Relaxed point defects in PtIn (P63/mmc)

Each is one defect in a periodic cell, named by the atoms that it adds and removes. Nearby atoms may have rearranged, and its site needn't be the most stable one. Unless it was free, the lattice is the bulk crystal's, which may come from another functional.

One In vacancy (In23Pt24), relaxed in r2SCAN:
47
Lattice="8.2072 0 -5.5763 -4.1036 7.1077 -5.5763 4.1036 7.1077 5.5763" pbc="T T T"
Pt 4.106 7.075 -8.394
In 4.14 4.76 -6.97
In 2.078 8.306 -7.033
In 6.13 8.308 -7.033
Pt 2.057 3.559 -5.587
Pt 0.021 7.114 -5.58
Pt 4.103 7.138 -5.576
Pt 8.192 7.123 -5.58
Pt 2.079 10.647 -5.576
Pt 6.129 10.645 -5.576
Pt 6.129 3.572 -5.546
Pt 8.205 14.183 -5.546
In 4.097 2.363 -4.184
In -2.044 5.921 -4.184
In 2.062 5.917 -4.182
In 6.157 5.931 -4.18
In 0.006 9.471 -4.18
In 4.104 9.477 -4.156
In 8.207 9.489 -4.182
In 6.147 13.028 -4.18
Pt -2.026 3.538 -2.788
Pt 2.025 3.539 -2.788
Pt 6.126 3.568 -2.818
Pt 0.005 7.087 -2.784
Pt 4.101 7.1 -2.777
Pt 8.223 7.123 -2.784
Pt 2.047 10.667 -2.777
Pt 6.163 10.663 -2.777
In 8.206 4.708 -1.457
In 4.104 4.696 -1.394
In 2.043 8.287 -1.394
In 6.165 8.287 -1.394
In -0.037 11.867 -1.394
In 4.104 11.857 -1.394
In 2.025 1.199 -1.331
In 0.001 4.708 -1.331
In 10.284 8.308 -1.331
Pt 2.081 3.568 0.03
Pt 4.106 7.1 -0.011
Pt 8.202 7.087 -0.004
Pt 2.044 10.663 -0.011
In 2.05 5.931 1.392
In 6.145 5.917 1.394
In 4.104 9.477 1.368
Pt 2.079 3.572 2.758
Pt 4.105 7.138 2.788
Pt 8.186 7.114 2.792
